Relaxed structures from a DFT study of the etch step (*Si)GeCl3 + HF(g) → *SiH + GeCl3F(g) (HF breaking the last Ge-Si back bond) on Si(111), with one H on each top Si atom

They can include metastable forms and reference structures, such as a clean host or a free molecule. Learned potentials proposed many of the starting structures, and made any amorphous part.

A slab (Cl3FGeH18Si54), relaxed in r2SCAN+rVV10 with the first 27 atoms held:
77
Lattice="11.531 0 0 -5.7655 9.9861 0 0 0 27.5" pbc="T T F"
H 1.922 1.11 6
H 5.765 1.11 6
H 9.609 1.11 6
H 0 4.438 6
H 3.844 4.438 6
H 7.687 4.438 6
H -1.922 7.767 6
H 1.922 7.767 6
H 5.766 7.767 6
Si 1.922 1.11 7.496
Si 5.765 1.11 7.496
Si 9.609 1.11 7.496
Si 0 4.438 7.496
Si 3.844 4.438 7.496
Si 7.687 4.438 7.496
Si -1.922 7.767 7.496
Si 1.922 7.767 7.496
Si 5.766 7.767 7.496
Si 0 0 8.28
Si 3.844 0 8.28
Si 7.687 0 8.28
Si -1.922 3.329 8.28
Si 1.922 3.329 8.28
Si 5.766 3.329 8.28
Si -3.844 6.657 8.28
Si 0 6.657 8.28
Si 3.844 6.657 8.28
Si 3.847 0.004 10.625
Si 7.69 0.002 10.629
Si 1.921 3.33 10.635
Si 5.768 3.331 10.634
Si 9.608 3.327 10.628
Si -3.846 6.66 10.625
Si 0 6.656 10.626
Si 3.84 6.659 10.635
Si 5.764 9.985 10.625
Si 0 2.216 11.413
Si 3.846 2.223 11.426
Si 7.689 2.219 11.425
Si -1.924 5.549 11.402
Si 1.92 5.548 11.434
Si 5.764 5.549 11.424
Si -3.839 8.88 11.401
Si 0.002 8.875 11.403
Si 3.845 8.879 11.421
Si -1.927 5.557 13.743
Si -3.828 8.877 13.743
Si -0.001 8.87 13.745
Si -0.001 2.214 13.76
Si 3.849 2.193 13.791
Si 7.69 2.219 13.778
Si 1.888 5.568 13.8
Si 5.792 5.57 13.787
Si 3.844 8.877 13.773
Si 1.913 1.097 14.536
Si 5.781 1.086 14.538
Si 9.613 1.109 14.537
Si -0.034 4.426 14.526
Si 3.842 4.445 14.465
Si 7.706 4.439 14.541
Si -1.916 7.767 14.529
Si 5.784 7.796 14.532
Si 1.916 7.792 14.551
H 5.783 1.027 16.027
H 1.909 1.061 16.028
H 9.622 1.112 16.032
H -0.117 4.407 16.009
H 7.744 4.464 16.032
H -1.919 7.768 16.022
H 1.886 7.83 16.036
H 5.839 7.829 16.019
Ge 3.864 4.478 16.87
F 0.403 6.335 17.641
Cl 3.955 6.442 17.744
Cl 5.469 3.372 17.778
Cl 2.061 3.63 17.777
H 0.897 5.563 17.81

A slab (Cl3FGeH18Si54), relaxed in r2SCAN+rVV10 with the first 27 atoms held:
77
Lattice="11.531 0 0 -5.7655 9.9861 0 0 0 27.5" pbc="T T F"
H 1.922 1.11 6
H 5.765 1.11 6
H 9.609 1.11 6
H 0 4.438 6
H 3.844 4.438 6
H 7.687 4.438 6
H -1.922 7.767 6
H 1.922 7.767 6
H 5.766 7.767 6
Si 1.922 1.11 7.496
Si 5.765 1.11 7.496
Si 9.609 1.11 7.496
Si 0 4.438 7.496
Si 3.844 4.438 7.496
Si 7.687 4.438 7.496
Si -1.922 7.767 7.496
Si 1.922 7.767 7.496
Si 5.766 7.767 7.496
Si 0 0 8.28
Si 3.844 0 8.28
Si 7.687 0 8.28
Si -1.922 3.329 8.28
Si 1.922 3.329 8.28
Si 5.766 3.329 8.28
Si -3.844 6.657 8.28
Si 0 6.657 8.28
Si 3.844 6.657 8.28
Si 3.848 0.001 10.631
Si 11.528 0.001 10.614
Si -1.922 3.335 10.625
Si 1.926 3.33 10.635
Si 5.765 3.328 10.635
Si -3.841 6.652 10.631
Si 0.001 6.658 10.634
Si 3.845 6.653 10.635
Si 1.916 9.982 10.625
Si -0.001 2.217 11.393
Si 3.846 2.22 11.436
Si 7.691 2.216 11.403
Si 1.924 5.547 11.437
Si 5.767 5.544 11.436
Si -1.917 5.55 11.428
Si -3.848 8.877 11.384
Si -0.001 8.873 11.429
Si 3.845 8.878 11.395
Si -0.002 2.213 13.731
Si 7.697 2.213 13.745
Si -3.847 8.876 13.717
Si 3.847 8.879 13.735
Si 3.845 2.189 13.805
Si -1.915 5.56 13.783
Si 1.896 5.564 13.808
Si 5.796 5.558 13.805
Si -0.011 8.869 13.784
Si 1.896 1.089 14.519
Si 5.795 1.1 14.541
Si 9.616 1.105 14.51
Si -0.013 4.408 14.54
Si 3.843 4.44 14.492
Si 7.717 4.416 14.536
Si -1.952 7.784 14.541
Si 1.936 7.796 14.54
Si 5.768 7.794 14.522
H 1.843 1.049 16.008
H 5.845 1.09 16.03
H 9.621 1.104 16.004
H -0.015 4.301 16.026
H 7.764 4.375 16.024
H 5.775 7.849 16.013
H -2.073 7.854 16.021
H 2.018 7.855 16.026
Ge 3.914 4.403 16.919
F -0.177 6.731 16.91
H 0.602 6.297 17.196
Cl 3.842 2.429 17.774
Cl 5.667 5.319 17.769
Cl 2.319 5.431 18.022

A slab (Cl3FGeH18Si54), relaxed in r2SCAN+rVV10 with the first 27 atoms held:
77
Lattice="11.531 0 0 -5.7655 9.9861 0 0 0 27.5" pbc="T T F"
H 1.922 1.11 6
H 5.765 1.11 6
H 9.609 1.11 6
H 0 4.438 6
H 3.844 4.438 6
H 7.687 4.438 6
H -1.922 7.767 6
H 1.922 7.767 6
H 5.766 7.767 6
Si 1.922 1.11 7.496
Si 5.765 1.11 7.496
Si 9.609 1.11 7.496
Si 0 4.438 7.496
Si 3.844 4.438 7.496
Si 7.687 4.438 7.496
Si -1.922 7.767 7.496
Si 1.922 7.767 7.496
Si 5.766 7.767 7.496
Si 0 0 8.28
Si 3.844 0 8.28
Si 7.687 0 8.28
Si -1.922 3.329 8.28
Si 1.922 3.329 8.28
Si 5.766 3.329 8.28
Si -3.844 6.657 8.28
Si 0 6.657 8.28
Si 3.844 6.657 8.28
Si -0.002 0.001 10.629
Si 3.845 0.001 10.626
Si 7.69 0 10.628
Si -1.919 3.328 10.626
Si 1.923 3.326 10.636
Si 5.766 3.327 10.635
Si 0.001 6.655 10.624
Si 3.843 6.659 10.635
Si 7.683 6.658 10.625
Si 0 2.219 11.422
Si 3.846 2.217 11.434
Si 7.692 2.22 11.414
Si -1.924 5.55 11.398
Si 1.922 5.546 11.424
Si 5.764 5.546 11.425
Si -3.842 8.877 11.401
Si 0.001 8.873 11.399
Si 3.845 8.877 11.425
Si -1.927 5.561 13.738
Si -3.835 8.876 13.742
Si -0.004 8.868 13.738
Si 0.002 2.219 13.774
Si 3.847 2.18 13.801
Si 7.696 2.219 13.762
Si 1.893 5.561 13.786
Si 5.79 5.563 13.789
Si 3.846 8.877 13.779
Si 1.906 1.089 14.548
Si 5.796 1.084 14.526
Si 9.612 1.111 14.537
Si -0.031 4.44 14.53
Si 3.843 4.434 14.466
Si 7.709 4.435 14.533
Si -1.921 7.77 14.525
Si 1.913 7.784 14.538
Si 5.782 7.788 14.537
H 1.888 1.032 16.034
H 5.851 1.02 16.009
H 9.606 1.116 16.032
H -0.09 4.476 16.018
H 7.75 4.456 16.024
H -1.919 7.765 16.017
H 1.864 7.806 16.028
H 5.834 7.816 16.025
Ge 3.801 4.439 16.868
F 3.946 0.501 17.68
Cl 2.065 3.504 17.731
Cl 5.45 3.32 17.773
Cl 3.921 6.385 17.773
H 4.319 1.337 17.851
